Relaxed surfaces of CsCdAsO4 (P21/m)

Miller indices refer to the conventional cell with roughly a = 5.8 Å, b = 6.1 Å, c = 8.0 Å, beta = 107.5°. A slab's termination, or an adsorbate's site, needn't be the most stable one. Unless it was free, the lattice is the bulk crystal's, which may come from another functional.

A (001) slab (4 As, 4 Cd, 4 Cs and 16 O atoms), relaxed in r2SCAN:
28
Lattice="5.6926 0 0 0 5.9554 0 0 0 30.4541" pbc="T T F"
Cs 4.815 4.467 8.517
O 3.563 1.489 9.249
O 1.156 0.169 10.171
O 1.156 2.809 10.171
As 2.252 1.489 10.305
O 3.769 4.467 11.073
Cd 5.109 1.489 11.231
Cd 1.593 4.467 11.726
O 2.923 1.489 11.859
As 4.438 4.467 12.622
O 5.51 3.146 12.808
O 5.51 5.787 12.808
O 3.131 4.467 13.688
Cs 3.355 1.489 14.724
Cs 0.816 4.467 15.73
O 1.04 1.489 16.766
O 4.353 0.169 17.646
O 4.353 2.809 17.646
As 5.426 1.489 17.832
O 1.248 4.467 18.595
Cd 2.577 1.489 18.728
Cd 4.755 4.467 19.223
O 0.402 1.489 19.381
As 1.918 4.467 20.149
O 3.014 3.146 20.283
O 3.014 5.787 20.283
O 0.608 4.467 21.205
Cs 5.049 1.489 21.937

A (010) slab (4 As, 4 Cd, 4 Cs and 16 O atoms), relaxed in r2SCAN with the first 12 atoms held:
28
Lattice="5.6926 0 0 2.4048 7.5014 0 0 0 27.9445" pbc="T T F"
Cd 1.782 0.261 12.483
As 4.624 1.1 12.483
O 5.917 2.185 12.483
Cs 2.526 4.215 12.483
O 7.697 7.058 12.483
O 3.544 1.302 13.799
O 4.554 6.2 14.145
O 0.4 0.444 15.461
Cs 5.572 3.286 15.461
O 2.18 5.317 15.461
As 3.473 6.401 15.461
Cd 6.316 7.24 15.461
O 4.969 6.129 8.427
Cs 5.823 3.104 9.244
O 0.47 0.227 9.508
O 2.476 5.092 9.538
As 3.714 6.251 9.545
Cd 6.556 6.827 9.899
O 4.623 6.107 11.016
O 3.588 1.25 11.128
O 4.509 6.251 16.817
O 3.475 1.395 16.929
Cd 1.541 0.675 18.045
As 4.384 1.251 18.399
O 5.622 2.41 18.407
O 7.627 7.274 18.436
Cs 2.274 4.397 18.7
O 3.129 1.373 19.518

A (011) slab (6 As, 6 Cd, 6 Cs and 24 O atoms), relaxed in r2SCAN with the first 14 atoms held:
42
Lattice="5.6926 0 0 2.4048 9.578 0 0 0 28.618" pbc="T T F"
Cs 5.813 2.055 12.854
O 2.149 4.643 12.922
O 6.093 6.828 12.867
Cd 3.911 6.276 13.305
O 3.544 8.533 13.635
As 6.761 5.619 13.827
O 3.512 0.465 14.117
O 5.468 4.769 14.501
As 4.624 9.193 14.791
O 2.149 6.279 14.983
Cd 7.474 8.536 15.313
O 1.139 0.591 15.696
Cs 3.167 3.179 15.764
O 5.293 7.984 15.751
O 6.11 2.889 8.205
Cs 2.467 7.837 8.151
O 2.596 1.077 8.338
O 3.571 4.943 8.885
Cd 4.114 2.672 8.987
As 1.313 1.825 9.163
O 5.985 6.391 9.56
O 0.212 0.775 9.898
As 4.63 5.531 10.084
O 2.225 2.683 10.368
Cd 1.773 4.866 10.643
O 5.225 4.199 10.945
O 3.558 6.475 11.033
Cs 5.632 9.067 11.129
Cs 5.753 5.745 17.489
O 2.134 8.337 17.585
O 3.755 1.035 17.673
Cd 1.515 0.368 17.975
O 1.062 2.551 18.25
As 6.755 9.281 18.534
O 3.076 4.459 18.72
O 5.4 8.421 19.058
As 1.974 3.408 19.455
Cd 4.866 2.562 19.631
O 5.41 0.291 19.733
O 6.384 4.157 20.28
O 2.87 2.345 20.413
Cs 3.226 6.975 20.467

A (10-1) slab (4 As, 4 Cd, 4 Cs and 16 O atoms), relaxed in r2SCAN:
28
Lattice="5.9554 0 0 0 8.1902 0 0 0 25.0672" pbc="T T F"
O 0.122 0.085 8.567
O 2.856 0.085 8.567
Cd 4.467 1.541 8.566
Cs 1.489 5.269 8.592
O 4.467 3.803 8.847
O 1.489 2.446 9.221
As 1.489 0.761 9.319
As 4.467 3.615 10.539
O 4.467 1.954 10.814
O 1.489 0.44 10.995
Cs 4.467 7.301 11.231
O 3.131 4.328 11.328
O 5.802 4.328 11.328
Cd 1.489 2.714 11.585
Cd 4.467 4.141 13.482
O 0.154 2.527 13.739
O 2.824 2.527 13.739
Cs 1.489 7.745 13.836
O 4.467 6.415 14.073
O 1.489 4.901 14.254
As 1.489 3.24 14.529
As 4.467 6.094 15.748
O 4.467 4.41 15.846
O 1.489 3.053 16.22
Cs 4.467 1.587 16.476
Cd 1.489 5.315 16.502
O 3.1 6.771 16.501
O 5.834 6.771 16.501
